Relaxed structures: Pmn21 Cu2MgSiS4(010) on P-3m1 BaMg2As2(0001)

3 cells of Cu2MgSiS4(010) on 8 of BaMg2As2(0001), with [100] along [1-100]; the film is strained by +3.1% and −3.2% in the plane and −0.2% along its normal. The learned potential PET-MAD placed the film on the substrate, for up to three pairs of terminations. DFT then relaxed up to 6 Å on each side of the interface, with the rest of the substrate held and the rest of the film rigid, and the same atoms of each slab alone.

The interface (48 As, 24 Ba, 36 Cu, 66 Mg, 72 S and 18 Si atoms), relaxed in r2SCAN+rVV10:
264
Lattice="0 7.7389 0 -17.8722 0 0 0 0 53.76" pbc="T T F"
Mg -15.643 1.292 6.603
Mg -11.175 1.292 6.603
Mg -6.707 1.292 6.603
Mg -2.239 1.292 6.603
Mg -13.409 5.161 6.603
Mg -8.941 5.161 6.603
Mg -4.472 5.161 6.603
Mg -0.004 5.161 6.603
As -13.407 2.58 7.18
As -8.939 2.58 7.18
As -4.471 2.58 7.18
As -0.003 2.58 7.18
As -15.641 6.449 7.18
As -11.173 6.449 7.18
As -6.705 6.449 7.18
As -2.237 6.449 7.18
Ba -13.402 0.005 9.377
Ba -8.934 0.005 9.377
Ba -4.466 0.005 9.377
Ba 0.002 0.005 9.377
Ba -15.636 3.874 9.377
Ba -11.168 3.874 9.377
Ba -6.7 3.874 9.377
Ba -2.232 3.874 9.377
As -15.638 1.29 11.483
As -11.17 1.29 11.483
As -6.702 1.29 11.483
As -2.234 1.29 11.483
As -13.404 5.159 11.483
As -8.936 5.159 11.483
As -4.468 5.159 11.483
As 0 5.159 11.483
Mg -13.404 2.58 12.281
Mg -8.936 2.58 12.281
Mg -4.468 2.58 12.281
Mg 0 2.58 12.281
Mg -15.638 6.449 12.281
Mg -11.17 6.449 12.281
Mg -6.702 6.449 12.281
Mg -2.234 6.449 12.281
Mg -15.638 1.29 14.179
Mg -11.17 1.29 14.179
Mg -6.702 1.29 14.179
Mg -2.234 1.29 14.179
Mg -13.404 5.159 14.179
Mg -8.936 5.159 14.179
Mg -4.468 5.159 14.179
Mg 0 5.159 14.179
As -13.404 2.58 14.977
As -8.936 2.58 14.977
As -4.468 2.58 14.977
As 0 2.58 14.977
As -15.638 6.449 14.977
As -11.17 6.449 14.977
As -6.702 6.449 14.977
As -2.234 6.449 14.977
Ba -13.404 0 17.094
Ba -8.936 0 17.094
Ba -4.468 0 17.094
Ba 0 0 17.094
Ba -15.638 3.869 17.094
Ba -11.17 3.869 17.094
Ba -6.702 3.869 17.094
Ba -2.234 3.869 17.094
As -15.638 1.29 19.212
As -11.17 1.29 19.212
As -6.702 1.29 19.212
As -2.234 1.29 19.212
As -13.404 5.159 19.212
As -8.936 5.159 19.212
As -4.468 5.159 19.212
As 0 5.159 19.212
Mg -13.404 2.58 20.01
Mg -8.936 2.58 20.01
Mg -4.468 2.58 20.01
Mg 0 2.58 20.01
Mg -15.638 6.449 20.01
Mg -11.17 6.449 20.01
Mg -6.702 6.449 20.01
Mg -2.234 6.449 20.01
Mg -15.638 1.29 21.907
Mg -11.17 1.29 21.907
Mg -6.702 1.29 21.907
Mg -2.234 1.29 21.907
Mg -13.404 5.159 21.907
Mg -8.936 5.159 21.907
Mg -4.468 5.159 21.907
Mg 0 5.159 21.907
As -13.404 2.58 22.706
As -8.936 2.58 22.706
As -4.468 2.58 22.706
As 0 2.58 22.706
As -15.638 6.449 22.706
As -11.17 6.449 22.706
As -6.702 6.449 22.706
As -2.234 6.449 22.706
Ba -4.466 0.012 24.82
Ba -0.004 0.005 24.792
Ba -2.27 3.847 24.772
Ba -15.624 3.864 24.811
Ba -11.164 3.878 24.823
Ba -6.68 3.871 24.809
Ba -8.918 7.722 24.822
Ba -13.411 0.031 24.857
As -0.06 5.119 26.637
As -4.401 5.184 26.786
As -11.166 1.277 26.881
As -6.699 1.296 26.899
As -13.476 5.233 26.932
As -2.227 1.278 27.116
As -8.883 5.143 27.091
As -15.591 1.316 27.189
Mg -8.953 2.461 27.617
Mg -6.522 6.506 27.637
Mg -4.606 2.74 27.745
Mg -11.161 6.486 27.716
Mg -17.853 2.742 27.752
Mg -13.195 2.742 27.842
Mg -2.187 6.269 27.757
Mg -16.042 6.404 27.821
Cu -14.712 0.648 29.206
Cu -8.017 4.561 29.182
Cu -13.814 5.832 29.176
Cu -2.419 1.032 29.336
S -6.029 3.433 29.886
S -0.017 6.736 29.93
S -11.832 3.202 30.023
S -11.833 6.669 30.135
S -6.033 6.825 30.106
S -0.09 3.211 30.208
Cu -2.285 3.185 30.656
Cu -8.185 6.748 30.75
S -3.098 5.239 30.804
S -15.044 5.021 30.876
Si -17.14 5.062 31.016
Si -5.196 5.06 31.009
Mg -17.15 1.037 31.135
Mg -5.755 1.318 31.142
Si -11.213 4.88 31.136
Mg -11.239 1.131 31.159
S -9.075 4.768 31.179
S -8.755 1.115 31.302
S -14.758 1.341 31.292
S -3.207 1.239 31.363
S -17.737 5.022 33.087
S -5.756 4.967 33.088
Mg -2.332 5.054 33.145
Mg -14.328 4.941 33.185
S -11.871 4.934 33.165
Si -14.164 1.081 33.312
Si -2.295 1.155 33.331
Si -8.238 1.07 33.377
S -0.17 1.131 33.403
Mg -8.183 4.921 33.42
S -12.036 1.063 33.463
S -6.114 1.098 33.524
Cu -11.215 3.042 34.245
Cu -17.154 3.092 34.217
Cu -11.202 6.827 34.24
Cu -17.155 6.928 34.231
Cu -5.217 6.865 34.248
S -2.95 2.922 34.344
Cu -5.21 3.062 34.255
S -14.894 7.084 34.335
S -2.97 7.136 34.346
S -14.898 2.82 34.354
S -8.971 2.803 34.389
S -8.953 7.061 34.377
S -17.868 3.232 36.434
S -11.911 3.232 36.434
S -5.953 3.232 36.434
S -17.865 6.721 36.434
S -11.907 6.721 36.434
S -5.95 6.721 36.434
Cu -14.178 3.005 36.529
Cu -8.221 3.005 36.529
Cu -2.264 3.005 36.529
Cu -14.172 6.943 36.533
Cu -8.214 6.943 36.533
Cu -2.257 6.943 36.533
S -15.018 4.976 37.322
S -9.061 4.976 37.322
S -3.104 4.976 37.322
Si -17.142 4.975 37.439
Si -11.185 4.975 37.439
Si -5.227 4.975 37.439
Mg -17.221 1.107 37.536
Mg -11.264 1.107 37.536
Mg -5.306 1.107 37.536
S -14.782 1.105 37.661
S -8.824 1.105 37.661
S -2.867 1.105 37.661
S -17.76 4.976 39.488
S -11.803 4.976 39.488
S -5.845 4.976 39.488
Mg -14.241 4.977 39.616
Mg -8.284 4.977 39.616
Mg -2.326 4.977 39.616
Si -14.167 1.107 39.71
Si -8.21 1.107 39.71
Si -2.252 1.107 39.71
S -12.043 1.106 39.83
S -6.086 1.106 39.83
S -0.129 1.106 39.83
Cu -17.154 3.077 40.619
Cu -11.197 3.077 40.619
Cu -5.24 3.077 40.619
Cu -17.153 6.875 40.621
Cu -11.196 6.875 40.621
Cu -5.238 6.875 40.621
S -14.89 2.852 40.716
S -8.933 2.852 40.716
S -2.975 2.852 40.716
S -14.888 7.101 40.719
S -8.931 7.101 40.719
S -2.974 7.101 40.719
S -11.931 3.233 42.783
S -5.974 3.233 42.783
S -0.016 3.233 42.783
S -11.928 6.731 42.784
S -5.971 6.731 42.784
S -0.014 6.731 42.784
Cu -14.189 2.983 42.915
Cu -8.232 2.983 42.915
Cu -2.274 2.983 42.915
Cu -14.186 6.971 42.922
Cu -8.229 6.971 42.922
Cu -2.271 6.971 42.922
S -15.034 4.978 43.66
S -9.077 4.978 43.66
S -3.119 4.978 43.66
Si -17.155 4.981 43.772
Si -11.198 4.981 43.772
Si -5.241 4.981 43.772
Mg -17.246 1.113 43.909
Mg -11.289 1.113 43.909
Mg -5.331 1.113 43.909
S -14.795 1.11 44.05
S -8.837 1.11 44.05
S -2.88 1.11 44.05
S -17.804 4.98 45.819
S -11.847 4.98 45.819
S -5.89 4.98 45.819
Mg -14.326 4.984 46.006
Mg -8.369 4.984 46.006
Mg -2.411 4.984 46.006
Si -14.198 1.113 46.139
Si -8.241 1.113 46.139
Si -2.283 1.113 46.139
S -12.051 1.111 46.244
S -6.094 1.111 46.244
S -0.136 1.111 46.244
Cu -16.902 3.039 46.431
Cu -10.945 3.039 46.431
Cu -4.988 3.039 46.431
Cu -16.901 6.921 46.432
Cu -10.944 6.921 46.432
Cu -4.986 6.921 46.432
S -14.834 2.86 47.176
S -8.877 2.86 47.176
S -2.919 2.86 47.176
S -14.834 7.106 47.179
S -8.876 7.106 47.179
S -2.919 7.106 47.179

The strained slab of Pmn21 Cu2MgSiS4(010) alone (36 Cu, 18 Mg, 72 S and 18 Si atoms), relaxed in r2SCAN+rVV10:
144
Lattice="0 7.7389 0 -17.8722 0 0 0 0 30.24" pbc="T T F"
S -17.807 3.226 6.515
S -11.849 3.226 6.515
S -5.892 3.226 6.515
S -17.807 6.727 6.515
S -11.849 6.727 6.515
S -5.892 6.727 6.515
Cu -13.931 3.054 7.233
Cu -7.974 3.054 7.233
Cu -2.016 3.054 7.233
Cu -13.931 6.896 7.233
Cu -7.974 6.896 7.233
Cu -2.017 6.896 7.233
S -15.02 4.975 7.461
S -9.063 4.975 7.461
S -3.106 4.975 7.461
Si -17.179 4.976 7.555
Si -11.221 4.976 7.555
Si -5.264 4.976 7.555
Mg -17.3 1.107 7.68
Mg -11.343 1.107 7.68
Mg -5.386 1.107 7.68
S -14.819 1.106 7.859
S -8.861 1.106 7.859
S -2.904 1.106 7.859
S -17.76 4.975 9.639
S -11.802 4.975 9.639
S -5.845 4.975 9.639
Mg -14.256 4.976 9.794
Mg -8.298 4.976 9.794
Mg -2.341 4.976 9.794
Si -14.179 1.106 9.919
Si -8.222 1.106 9.919
Si -2.265 1.106 9.919
S -12.055 1.105 10.018
S -6.098 1.105 10.018
S -0.141 1.105 10.018
Cu -17.16 3.088 10.779
Cu -11.202 3.088 10.779
Cu -5.245 3.088 10.779
Cu -17.159 6.862 10.778
Cu -11.201 6.862 10.778
Cu -5.244 6.862 10.778
S -14.905 2.855 10.905
S -8.948 2.855 10.905
S -2.99 2.855 10.905
S -14.904 7.096 10.908
S -8.947 7.096 10.908
S -2.99 7.096 10.908
S -17.866 3.228 12.979
S -11.909 3.228 12.979
S -5.952 3.228 12.979
S -17.863 6.717 12.978
S -11.905 6.717 12.978
S -5.948 6.717 12.978
Cu -14.177 3.002 13.074
Cu -8.219 3.002 13.074
Cu -2.262 3.002 13.074
Cu -14.17 6.94 13.078
Cu -8.213 6.94 13.078
Cu -2.255 6.94 13.078
S -15.017 4.972 13.867
S -9.059 4.972 13.867
S -3.102 4.972 13.867
Si -17.14 4.972 13.984
Si -11.183 4.972 13.984
Si -5.226 4.972 13.984
Mg -17.219 1.104 14.081
Mg -11.262 1.104 14.081
Mg -5.305 1.104 14.081
S -14.78 1.101 14.205
S -8.823 1.101 14.205
S -2.865 1.101 14.205
S -17.758 4.972 16.032
S -11.801 4.972 16.032
S -5.844 4.972 16.032
Mg -14.24 4.974 16.16
Mg -8.282 4.974 16.16
Mg -2.325 4.974 16.16
Si -14.165 1.104 16.255
Si -8.208 1.104 16.255
Si -2.251 1.104 16.255
S -12.041 1.103 16.375
S -6.084 1.103 16.375
S -0.127 1.103 16.375
Cu -17.153 3.074 17.164
Cu -11.195 3.074 17.164
Cu -5.238 3.074 17.164
Cu -17.151 6.871 17.165
Cu -11.194 6.871 17.165
Cu -5.237 6.871 17.165
S -14.889 2.849 17.26
S -8.931 2.849 17.26
S -2.974 2.849 17.26
S -14.887 7.098 17.263
S -8.929 7.098 17.263
S -2.972 7.098 17.263
S -11.929 3.229 19.328
S -5.972 3.229 19.328
S -0.015 3.229 19.328
S -11.927 6.728 19.328
S -5.969 6.728 19.328
S -0.012 6.728 19.328
Cu -14.188 2.98 19.46
Cu -8.23 2.98 19.46
Cu -2.273 2.98 19.46
Cu -14.184 6.968 19.467
Cu -8.227 6.968 19.467
Cu -2.269 6.968 19.467
S -15.032 4.974 20.205
S -9.075 4.974 20.205
S -3.118 4.974 20.205
Si -17.154 4.977 20.316
Si -11.197 4.977 20.316
Si -5.239 4.977 20.316
Mg -17.244 1.109 20.453
Mg -11.287 1.109 20.453
Mg -5.33 1.109 20.453
S -14.793 1.107 20.595
S -8.835 1.107 20.595
S -2.878 1.107 20.595
S -17.803 4.976 22.364
S -11.845 4.976 22.364
S -5.888 4.976 22.364
Mg -14.324 4.981 22.55
Mg -8.367 4.981 22.55
Mg -2.409 4.981 22.55
Si -14.196 1.109 22.684
Si -8.239 1.109 22.684
Si -2.281 1.109 22.684
S -12.049 1.107 22.788
S -6.092 1.107 22.788
S -0.135 1.107 22.788
Cu -16.901 3.035 22.976
Cu -10.943 3.035 22.976
Cu -4.986 3.035 22.976
Cu -16.899 6.917 22.977
Cu -10.942 6.917 22.977
Cu -4.984 6.917 22.977
S -14.832 2.856 23.721
S -8.875 2.856 23.721
S -2.918 2.856 23.721
S -14.832 7.103 23.723
S -8.875 7.103 23.723
S -2.917 7.103 23.723
